Relaxed structures: I41/amd Sn(101) on I41/amd MoB(001)

5 cells of Sn(101) on 10 of MoB(001), with [1-1-1] along [1-10]; the film is strained by +3.6% and −3.5% in the plane and +0.5% along its normal. The learned potential PET-MAD placed the film on the substrate, for up to three pairs of terminations. DFT then relaxed up to 6 Å on each side of the interface, with the rest of the substrate held and the rest of the film rigid, and the same atoms of each slab alone.

The interface (B60Mo60Sn50), relaxed in r2SCAN+rVV10:
170
Lattice="3.115 3.115 0 -15.5752 15.5752 0 0 0 38.4" pbc="T T F"
B -1.557 3.119 6.684
B 1.558 3.119 6.684
B -4.672 6.234 6.684
B -1.557 6.234 6.684
B -7.787 9.349 6.684
B -4.672 9.349 6.684
B -10.902 12.464 6.684
B -7.787 12.464 6.684
B -14.017 15.579 6.684
B -10.902 15.579 6.684
Mo 0 1.559 7.013
Mo -3.116 4.674 7.013
Mo 0 4.674 7.013
Mo -6.231 7.789 7.013
Mo -3.116 7.789 7.013
Mo -9.346 10.904 7.013
Mo -6.231 10.904 7.013
Mo -12.461 14.019 7.013
Mo -9.346 14.019 7.013
Mo -12.461 17.134 7.013
Mo -1.558 3.115 8.914
Mo 1.557 3.115 8.914
Mo -4.673 6.23 8.914
Mo -1.558 6.23 8.914
Mo -7.788 9.345 8.914
Mo -4.673 9.345 8.914
Mo -10.903 12.46 8.914
Mo -7.788 12.46 8.914
Mo -14.018 15.575 8.914
Mo -10.903 15.575 8.914
B -0.002 1.557 9.546
B -3.117 4.672 9.546
B -0.002 4.672 9.546
B -6.232 7.787 9.546
B -3.117 7.787 9.546
B -9.347 10.902 9.546
B -6.232 10.902 9.546
B -12.462 14.017 9.546
B -9.347 14.017 9.546
B -12.462 17.132 9.546
B 1.556 1.558 10.617
B -1.559 4.673 10.617
B 1.556 4.673 10.617
B -4.674 7.788 10.617
B -1.559 7.788 10.617
B -7.789 10.903 10.617
B -4.674 10.903 10.617
B -10.904 14.018 10.617
B -7.789 14.018 10.617
B -10.904 17.133 10.617
Mo -0.001 0.002 11.317
Mo -3.116 3.117 11.317
Mo -0.001 3.117 11.317
Mo -6.231 6.232 11.317
Mo -3.116 6.232 11.317
Mo -9.346 9.347 11.317
Mo -6.231 9.347 11.317
Mo -12.461 12.462 11.317
Mo -9.346 12.462 11.317
Mo -12.461 15.577 11.317
Mo 1.555 1.553 13.101
Mo -4.674 4.675 13.098
Mo -1.558 4.673 13.098
Mo 1.556 4.667 13.098
Mo -7.787 7.793 13.098
Mo -4.675 7.796 13.099
Mo -7.787 10.91 13.098
Mo -10.906 14.019 13.1
Mo -7.789 14.018 13.1
Mo -10.907 17.128 13.099
B -0.001 3.109 13.806
B -6.234 6.238 13.808
B -3.118 6.235 13.802
B -0.001 6.229 13.802
B -9.344 9.352 13.816
B -6.23 9.356 13.813
B -9.349 12.463 13.821
B -12.464 15.569 13.816
B -9.348 15.573 13.821
B -12.463 18.681 13.812
B -0.005 1.547 14.843
B -3.117 4.674 14.832
B -0.002 4.669 14.836
B -6.23 7.8 14.845
B -3.117 7.794 14.837
B -9.343 10.911 14.847
B -12.468 14.01 14.849
B -9.349 14.018 14.848
B -6.226 10.915 14.854
B -12.469 17.121 14.855
Mo -1.56 3.11 15.514
Mo 1.549 3.102 15.524
Mo -4.674 6.238 15.514
Mo -1.56 6.231 15.514
Mo -7.785 9.358 15.525
Mo -4.669 9.359 15.528
Mo -10.909 12.46 15.54
Mo -7.782 12.47 15.531
Mo -14.026 15.562 15.527
Mo -10.914 15.566 15.534
Mo -0.011 1.542 17.394
Mo -3.115 4.671 17.358
Mo -0.004 4.678 17.391
Mo -6.223 7.804 17.407
Mo -3.11 7.784 17.396
Mo -9.318 10.92 17.431
Mo -6.192 10.937 17.449
Mo -12.501 14.007 17.439
Mo -9.355 14.014 17.426
Mo -12.505 17.103 17.436
B -1.564 3.124 17.822
B 1.54 3.105 17.819
B -4.667 6.218 17.81
B -1.558 6.229 17.828
B -7.737 9.388 17.825
B -4.659 9.354 17.825
B -7.759 12.475 17.813
B -14.076 15.538 17.837
B -10.944 15.559 17.827
B -10.912 12.459 17.852
Sn -1.617 1.7 19.904
Sn -1.59 4.722 19.887
Sn -4.617 7.626 19.862
Sn -1.531 7.728 19.921
Sn -9.28 12.5 19.921
Sn -9.421 15.529 19.898
Sn 1.369 1.898 19.966
Sn -9.495 9.526 19.966
Sn -4.508 10.547 20.02
Sn -12.331 15.356 20.048
Sn -7.082 9.892 22.291
Sn -10.803 12.358 22.532
Sn -14.382 14.822 22.509
Sn -3.299 7.499 22.668
Sn 0.384 4.896 22.755
Sn 1.451 2.129 23.394
Sn -2.479 4.683 23.373
Sn -6.154 7.29 23.478
Sn -6.667 12.721 23.467
Sn -10.482 15.189 23.521
Sn -1.075 1.93 25.295
Sn -1.698 7.537 25.295
Sn -5.436 10.029 25.295
Sn -9.174 12.521 25.295
Sn -12.912 15.013 25.295
Sn -0.838 4.788 26.255
Sn -4.576 7.28 26.255
Sn -8.314 9.772 26.255
Sn -12.052 12.264 26.255
Sn -12.675 17.872 26.255
Sn 0.527 2.043 28.105
Sn -3.211 4.535 28.105
Sn -6.949 7.027 28.105
Sn -7.572 12.634 28.105
Sn -11.31 15.126 28.105
Sn 0.757 4.903 29.104
Sn -2.981 7.396 29.104
Sn -6.72 9.887 29.104
Sn -10.458 12.38 29.104
Sn -14.196 14.872 29.104
Sn 1.947 2.167 30.878
Sn -1.791 4.659 30.878
Sn -5.529 7.151 30.878
Sn -9.267 9.643 30.878
Sn -9.89 15.25 30.878
Sn -0.864 1.921 31.782
Sn -1.487 7.528 31.782
Sn -5.225 10.021 31.782
Sn -8.963 12.512 31.782
Sn -12.701 15.005 31.782

The strained slab of I41/amd Sn(101) alone (Sn50), relaxed in r2SCAN+rVV10:
50
Lattice="3.115 3.115 0 -15.5752 15.5752 0 0 0 25.6" pbc="T T F"
Sn -1.061 4.796 6.743
Sn -4.801 7.288 6.747
Sn -8.535 9.78 6.734
Sn -9.161 15.382 6.738
Sn -12.901 17.873 6.755
Sn -0.141 2.058 7.667
Sn -3.873 4.551 7.667
Sn -4.5 10.16 7.665
Sn -8.23 12.648 7.666
Sn -11.971 15.134 7.668
Sn 0.443 4.908 9.418
Sn -3.292 7.402 9.418
Sn -7.036 9.894 9.412
Sn -10.769 12.381 9.412
Sn -14.502 14.873 9.421
Sn 1.288 2.156 10.46
Sn -2.45 4.649 10.463
Sn -6.189 7.144 10.46
Sn -6.81 12.747 10.464
Sn -10.546 15.235 10.463
Sn -1.094 1.915 12.323
Sn -1.717 7.522 12.323
Sn -5.455 10.014 12.323
Sn -9.193 12.506 12.323
Sn -12.931 14.998 12.323
Sn -0.857 4.773 13.283
Sn -4.595 7.265 13.283
Sn -8.333 9.757 13.283
Sn -12.071 12.249 13.283
Sn -12.694 17.856 13.283
Sn 0.509 2.028 15.133
Sn -3.23 4.52 15.133
Sn -6.968 7.012 15.133
Sn -7.591 12.619 15.133
Sn -11.329 15.111 15.133
Sn 0.738 4.888 16.132
Sn -3 7.38 16.132
Sn -6.738 9.872 16.132
Sn -10.476 12.364 16.132
Sn -14.214 14.857 16.132
Sn 1.928 2.152 17.907
Sn -1.81 4.644 17.907
Sn -5.548 7.136 17.907
Sn -9.286 9.628 17.907
Sn -9.909 15.235 17.907
Sn -0.883 1.906 18.81
Sn -1.506 7.513 18.81
Sn -5.244 10.005 18.81
Sn -8.982 12.497 18.81
Sn -12.72 14.989 18.81
